Relaxed structures from a DFT study of interstitial O near the interface of amorphous Al2O3 on bixbyite In2O3(001)

They can include metastable forms and reference structures, such as a clean host or a free molecule. Learned potentials proposed many of the starting structures, and made any amorphous part.

A periodic cell (Al88In96O277, charge -2), relaxed in HSE06:
461
Lattice="10.1571 10.1571 0 -10.1571 10.1571 0 0 0 26.5713" pbc="T T T"
O -0.481 3.15 0
O -1.348 6.331 0.03
O -8.605 11.409 0.107
O -3.688 14.213 0.095
O -3.665 4.024 0.159
O -6.363 9.601 0.271
O 1.969 14.669 0.269
O 2.034 4.674 0.442
O 3.893 9.547 0.359
In -7.447 7.866 0.882
In 2.68 7.872 1
In -2.225 2.681 1.074
In 0.069 4.926 1.107
In -2.534 7.79 1.121
In 7.605 7.781 1.143
In 0.2 9.865 1.073
In -4.899 10.764 1.144
In -2.293 12.87 1.073
In 0.095 15.132 1.082
In 0.229 20.045 1.051
In 2.685 2.791 1.24
In -4.791 5.461 1.249
In 5.334 10.772 1.229
In 2.737 12.967 1.237
In 5.325 5.451 1.252
O -3.871 9.127 2.09
O 6.306 9.111 2.139
O -0.848 11.428 2.081
O -0.855 1.24 2.15
O 1.137 6.468 2.188
O -5.962 14.222 2.246
O 4.208 14.239 2.242
O 1.181 16.588 2.157
O -6.157 6.837 2.289
O 3.986 6.829 2.333
O -8.444 9.179 2.418
O -1.429 4.126 2.491
O -3.361 6.376 2.523
O -1.105 8.708 2.498
O 1.706 9.225 2.457
O -6.483 11.516 2.547
O -1.427 14.296 2.474
O -3.383 16.513 2.519
O -1.09 18.835 2.475
O 3.682 11.527 2.556
O -3.675 11.918 2.572
O 6.511 11.911 2.624
O 1.366 3.629 2.719
O 1.384 13.794 2.687
In 2.622 5.267 3.289
In -2.367 10.318 3.289
In 7.825 10.293 3.328
In 2.65 15.433 3.291
In -4.644 7.797 3.632
In 0.479 17.935 3.628
In -0.193 2.673 3.691
In 0.458 7.797 3.665
In 5.515 7.781 3.663
In -5.246 12.848 3.741
In -0.185 12.846 3.662
In 4.925 12.859 3.753
In -2.372 5.242 4.049
In -7.495 10.326 3.973
In 2.67 10.345 4.001
In -2.371 15.394 4.044
O 1.343 1.703 4.845
O -1.061 6.821 4.815
O -6.154 8.739 4.754
O 4.007 8.745 4.766
O -3.38 9.213 4.837
O 1.339 11.877 4.84
O -3.722 13.846 4.819
O 6.44 13.855 4.834
O -1.053 16.977 4.8
O 3.648 4.154 4.906
O 1.727 6.372 4.894
O 6.787 9.201 4.859
O -1.425 11.447 4.85
O 8.734 11.437 4.895
O 3.656 14.314 4.905
O 1.732 16.528 4.881
O 6.316 6.449 5.231
O -3.85 6.458 5.224
O -8.908 9.121 5.209
O 1.253 9.13 5.228
O -0.962 4.05 5.265
O -6.061 11.507 5.274
O 4.1 11.513 5.285
O -0.958 14.205 5.252
In 0.153 0.502 6.224
In -2.382 2.71 6.234
In 2.681 2.719 6.214
In 0.155 5.599 6.219
In -7.489 7.791 6.205
In -2.417 7.795 6.195
In 2.669 7.787 6.214
In 7.753 7.788 6.203
In -4.937 9.978 6.195
In 5.227 9.979 6.207
In 0.143 10.671 6.212
In -2.386 12.865 6.215
In 2.682 12.884 6.218
In -4.949 15.065 6.225
In 5.214 15.076 6.231
In 0.156 15.759 6.207
O 1.264 4.06 7.209
O 4.094 6.448 7.2
O -6.066 6.452 7.2
O -0.987 9.136 7.17
O -3.82 11.527 7.177
O 6.338 11.529 7.186
O 1.264 14.223 7.203
O -0.979 19.286 7.179
O -6.519 9.214 7.544
O 3.641 9.213 7.547
O -1.042 1.736 7.649
O -3.367 4.138 7.56
O -1.433 6.379 7.555
O -3.757 8.764 7.614
O 6.407 8.763 7.623
O -8.441 11.453 7.59
O 1.713 11.456 7.583
O -1.046 11.897 7.63
O -3.368 14.29 7.55
O -1.428 16.529 7.551
O 1.332 16.986 7.643
O 1.331 6.825 7.652
O -6.137 13.831 7.673
O 4.021 13.839 7.673
In 2.677 5.252 8.431
In -2.409 10.334 8.392
In 7.752 10.334 8.4
In 2.676 15.416 8.43
In -5.3 7.805 8.746
In 4.86 7.803 8.747
In 0.499 2.712 8.764
In -0.217 7.795 8.754
In -4.59 12.869 8.767
In 0.495 12.872 8.754
In 5.568 12.875 8.772
In -0.211 17.95 8.757
In -2.39 5.258 9.09
In -7.482 10.331 9.106
In 2.672 10.332 9.101
In -2.393 15.411 9.082
O -3.75 6.836 9.836
O 6.41 6.831 9.832
O -1.042 3.675 9.87
O 1.321 8.768 9.883
O -1.442 9.22 9.925
O 8.723 9.221 9.93
O -3.37 11.45 9.932
O 6.789 11.455 9.936
O -6.141 11.895 9.933
O 4.014 11.896 9.925
O -1.047 13.828 9.862
O 1.325 18.924 9.893
O 1.708 4.136 9.984
O 3.63 6.395 9.959
O 1.704 14.296 9.974
O 3.629 16.556 9.962
O -3.789 4.079 10.3
O -0.969 6.442 10.331
O -6.075 9.162 10.315
O 4.08 9.162 10.314
O 1.246 11.53 10.349
O -3.793 14.231 10.294
O -0.969 16.598 10.322
O 1.252 1.369 10.358
In -2.376 2.722 11.28
In 2.679 2.689 11.349
In 0.136 4.886 11.306
In -4.915 5.617 11.277
In 5.242 5.612 11.274
In -7.475 7.832 11.306
In -2.439 7.799 11.277
In 2.678 7.828 11.298
In 7.724 7.801 11.272
In 0.112 10.006 11.295
In -4.965 10.696 11.325
In 5.192 10.7 11.321
In 2.676 12.85 11.337
In -2.383 12.875 11.275
In 0.132 15.045 11.296
In 0.12 20.16 11.306
O -3.871 9.145 12.23
O 6.292 9.151 12.218
O -6.024 14.202 12.167
O 4.126 14.208 12.158
O 1.23 16.593 12.346
O -0.985 1.375 12.377
O 1.235 6.431 12.353
O -0.994 11.53 12.371
O -1.404 4.124 12.635
O -3.364 6.37 12.604
O -1.068 8.778 12.624
O 1.674 9.197 12.644
O -3.744 11.972 12.63
O 6.415 11.981 12.624
O -1.415 14.284 12.623
O -3.362 16.532 12.592
O -1.06 18.932 12.629
O 1.351 3.651 12.749
O -6.131 6.879 12.685
O 4.025 6.875 12.677
O -8.476 9.196 12.667
O 1.344 13.813 12.733
O -6.541 11.463 12.845
O 3.616 11.472 12.829
In 2.736 5.272 13.392
In -2.491 10.282 13.44
In 7.671 10.29 13.432
In 2.725 15.433 13.382
In 0.384 7.756 13.787
In 0.393 17.911 13.801
In -0.158 2.719 13.926
In -4.637 7.734 13.943
In 5.521 7.741 13.922
In -5.243 12.878 13.864
In -0.171 12.885 13.904
In 4.912 12.894 13.854
In -2.295 15.467 14.142
In -2.288 5.302 14.151
In -7.592 10.214 14.302
In 2.555 10.219 14.272
O 3.8 4.217 14.811
O -1.235 6.972 14.848
O 3.793 14.385 14.798
O -1.246 17.14 14.847
O -3.16 8.929 14.884
O 6.99 8.943 14.87
O -5.983 9.042 14.99
O 4.17 9.051 14.95
O 1.056 1.395 15.095
O -3.454 3.577 15.077
O 1.047 11.565 15.061
O -3.45 13.712 15.081
O 6.1 6.122 15.231
O -1.488 11.27 15.196
O 8.674 11.277 15.198
O -4.357 11.378 15.201
O 5.803 11.393 15.175
O 2.145 16.439 15.248
O -0.825 4.14 15.329
O -4.032 6.137 15.269
O 2.16 6.264 15.262
O -0.826 14.317 15.306
O 1.095 8.909 15.41
O 1.105 19.052 15.443
Al -2.913 12.145 15.788
Al 7.246 12.164 15.768
Al 8.01 8.066 15.949
Al -2.144 8.04 15.961
Al -0.006 0.163 16.119
Al -5.371 10.275 16.106
Al -0.016 10.314 16.084
Al 4.78 10.287 16.06
O 3.335 11.308 16.214
Al -4.095 4.736 16.292
Al 3.045 4.89 16.295
O -6.812 11.3 16.26
Al -4.129 14.884 16.255
Al 3.051 15.07 16.278
O 1.586 3.835 16.418
O 1.587 14.012 16.388
Al 0.028 4.721 16.742
Al 1.666 7.232 16.697
Al 1.915 12.237 16.706
Al 0.039 14.912 16.703
Al 1.664 17.421 16.693
Al 1.92 2.061 16.765
O -1.006 9.042 16.918
O -1.014 19.205 16.926
O -5.526 14.235 17.118
O 4.632 14.256 17.117
O 0.095 6.46 17.189
O 0.094 16.637 17.177
O 7.068 7.589 17.349
O -2.663 4.842 17.418
O -3.037 7.566 17.395
O -2.695 15.02 17.382
O 5.572 9.873 17.55
O 0.648 11.212 17.516
O -2.865 12.209 17.548
O 7.253 12.225 17.52
O 0.656 1.036 17.567
O -4.556 9.873 17.59
O 2.835 16.244 17.637
O 2.842 6.079 17.655
O 1.457 8.459 18.015
O 1.465 18.617 18.051
O -0.394 3.894 18.335
O -0.404 14.068 18.286
Al -0.297 8.125 18.375
O 2.445 12.933 18.435
Al -2.166 13.611 18.413
Al -2.561 16.463 18.397
Al -0.294 18.299 18.384
O 2.461 2.777 18.475
Al -2.159 3.398 18.467
Al -2.519 6.275 18.453
Al -4.27 8.267 18.603
Al 5.848 8.284 18.565
Al -5.975 13.344 18.568
Al 4.162 13.365 18.561
Al -3.641 10.963 18.733
Al 6.468 10.975 18.691
O -5.993 7.946 18.941
O 4.13 7.987 18.946
Al 2.59 8.696 19.346
Al -9.362 10.822 19.342
Al 0.771 10.864 19.265
O 4.963 11.942 19.327
Al 1.093 13.754 19.322
Al 1.096 3.554 19.388
Al 3.372 6.214 19.411
O -3.902 6.598 19.433
O 6.207 6.586 19.378
Al -7.51 8.702 19.365
O -5.124 11.974 19.388
Al 3.338 16.347 19.404
O -1.257 17.097 19.447
O -1.197 6.917 19.494
O -3.315 9.405 19.613
O 6.775 9.415 19.596
O -0.401 9.535 19.599
O -0.44 19.686 19.618
O -3.228 3.946 19.73
O 4.293 4.556 19.659
O -7.621 10.421 19.69
O -3.217 14.079 19.715
O 4.278 14.711 19.675
O 2.458 10.404 19.757
O 7.679 11.643 19.929
O -2.409 11.619 20.016
O 0.318 12.358 20.147
O 0.29 2.162 20.167
O 1.843 15.066 20.192
O 1.905 4.846 20.273
O 2.109 7.308 20.305
O 2.148 17.477 20.313
Al -4.183 5.351 20.648
Al 8.193 9.848 20.645
Al -4.219 15.486 20.601
Al -1.892 9.821 20.669
Al -6.21 11.123 20.833
Al 3.972 11.184 20.753
Al -3.662 12.729 20.905
Al 6.575 12.755 20.93
O -5.827 6.263 21.237
O 4.316 6.316 21.174
Al -1.49 6.74 21.33
Al -1.586 16.933 21.26
Al 3.686 4.182 21.393
Al 3.765 14.394 21.445
Al -0.891 12.444 21.53
O 3.142 12.635 21.505
O -7.039 12.596 21.618
Al 1.681 16.314 21.634
Al -0.77 2.222 21.66
Al 1.701 6.145 21.663
O -4.562 11.38 21.719
O 5.593 11.411 21.711
O -2.853 15.836 21.74
O -2.803 5.687 21.777
O -2.175 8.349 21.806
O 7.876 8.348 21.792
O -6.356 9.493 21.768
O 3.777 9.536 21.778
O -4.706 14.112 21.772
O 5.509 14.108 21.81
O -0.96 10.723 21.997
O 8.968 10.689 22.044
O -0.097 16.266 21.995
O -2.291 2.989 22.072
O -0.03 6.036 22.109
O -2.389 13.121 22.089
Al 4.004 7.745 22.187
Al -6.149 7.754 22.221
O -8.821 10.472 22.29
O 0.273 3.304 22.542
O 0.15 13.556 22.486
O 2.505 14.82 22.632
O 2.584 4.734 22.687
Al 1.838 13.049 22.791
O 2.425 7.383 22.867
O 1.516 11.183 22.931
O 2.435 17.454 22.871
Al 1.954 3.016 23.049
Al -3.103 4.253 23.099
Al -3.223 14.388 23.079
Al 2.981 10.25 23.185
Al -7.35 10.269 23.181
Al -0.01 20.225 23.268
Al -3.142 8.271 23.352
Al 6.951 8.29 23.355
Al 0.019 10.32 23.402
Al -0.196 15.115 23.403
O -4.867 7.694 23.488
O 5.225 7.726 23.491
Al -4.363 11.288 23.468
Al 5.788 11.366 23.463
Al -0.024 4.878 23.624
O -3.127 10.005 23.95
O 0.16 8.695 23.975
O 6.899 10.012 23.993
O 0.044 18.601 23.957
O -5.865 10.784 24.108
O 4.154 11.169 24.106
O -4.029 12.886 24.133
O -1.65 4.673 24.214
O -3.975 5.349 24.217
O 6.257 12.889 24.164
O -1.729 14.84 24.164
O -4.056 15.508 24.199
O -8.046 11.889 24.283
O -2.131 7.356 24.444
Al 1.782 7.858 24.514
O -2.255 17.525 24.485
Al 1.748 17.877 24.506
O -7.773 9.372 24.624
O 2.577 9.441 24.641
O 1.672 13.345 24.578
O 0.873 16.006 24.564
O -0.595 0.996 24.696
O 1.198 3.891 24.652
O 0.729 6.287 24.738
O -0.632 11.266 24.803
Al -5.286 6.372 24.869
Al 4.833 6.39 24.879
Al 2.345 15.055 25.165
O 4.042 4.673 25.312
Al -2.61 5.805 25.279
Al 7.995 10.519 25.337
O 4.125 14.763 25.265
Al -2.684 15.935 25.284
Al 0.603 2.256 25.413
Al 2.288 5.186 25.369
Al -0.572 7.681 25.371
Al -2.166 10.475 25.379
Al -0.718 17.915 25.426
O 3.134 6.905 25.465
Al -4.923 13.514 25.511
Al 5.326 13.481 25.538
O 3.155 16.985 25.45
Al -7.021 10.769 25.587
Al 0.505 12.461 25.584
Al 3.276 10.712 25.749
O -4.111 6.746 26.288
O 5.996 6.743 26.3
O -1.495 9.111 26.301
O 8.624 9.156 26.322
O 0.942 8.249 26.405
O 4.278 12.216 26.432
O -5.955 12.26 26.379
O 0.867 18.231 26.359
O -3.162 11.308 26.506
O 7.011 11.319 26.51
O 1.643 11.404 26.536
O -0.555 13.418 26.564
O -1.381 16.493 26.566
